Relaxed point defects in MoSe2Hg (P-6m2)

Each is one defect in a periodic cell, named by the atoms that it adds and removes. Nearby atoms may have rearranged, and its site needn't be the most stable one. Unless it was free, the lattice is the bulk crystal's, which may come from another functional.

One Se vacancy (Hg15Mo15Se29), relaxed in r2SCAN+rVV10:
59
Lattice="6.6052 0 9.4967 8.2564 8.5804 0 -8.2564 8.5804 0" pbc="T T T"
Mo -3.299 5.703 0.012
Mo 3.301 5.705 0.012
Mo -1.656 8.573 0.014
Mo 1.658 8.573 0.016
Mo -3.318 11.445 0.019
Mo 0.001 11.439 0.03
Mo 3.321 11.445 0.022
Mo -1.641 14.317 0.022
Mo 1.644 14.317 0.023
Se -1.604 4.683 1.642
Se 1.606 4.684 1.641
Se -5.05 10.487 1.647
Se 5.052 10.486 1.649
Se 4.953 4.778 1.68
Se -3.32 7.623 1.66
Se 0 7.591 1.655
Se 3.322 7.623 1.661
Se 6.655 7.713 1.651
Se -1.668 10.478 1.679
Se 1.669 10.478 1.681
Se 0.001 13.357 1.687
Se 3.305 13.358 1.683
Se 1.604 16.294 1.651
Hg 4.923 2.867 4.722
Hg 0.001 5.74 4.738
Hg 3.268 5.704 4.743
Hg 6.598 5.748 4.735
Hg -4.926 8.569 4.724
Hg -1.64 8.596 4.723
Hg 1.649 8.604 4.74
Hg 4.927 8.566 4.747
Hg 0.012 11.481 4.738
Hg 4.99 14.282 4.742
Hg 1.613 2.842 4.753
Hg 8.254 8.61 4.768
Hg 6.632 11.42 4.764
Hg 3.332 11.452 4.757
Hg 1.664 14.337 4.755
Se 6.605 1.905 7.736
Se 4.941 4.738 7.822
Se 8.27 4.74 7.822
Se -0.026 7.629 7.83
Se 6.607 7.623 7.849
Se 1.639 10.506 7.829
Se 11.572 10.506 7.83
Se 4.982 16.21 7.83
Se 1.643 4.767 7.862
Se 3.297 7.62 7.852
Se 9.914 7.622 7.852
Se 4.952 10.491 7.863
Se 8.262 10.491 7.865
Se 3.312 13.349 7.86
Se 6.607 13.347 7.867
Mo 6.606 0.091 9.444
Mo 5.031 2.813 9.441
Mo 8.18 2.815 9.44
Mo 6.605 5.679 9.48
Mo 1.622 8.594 9.489
Mo 11.59 8.594 9.49
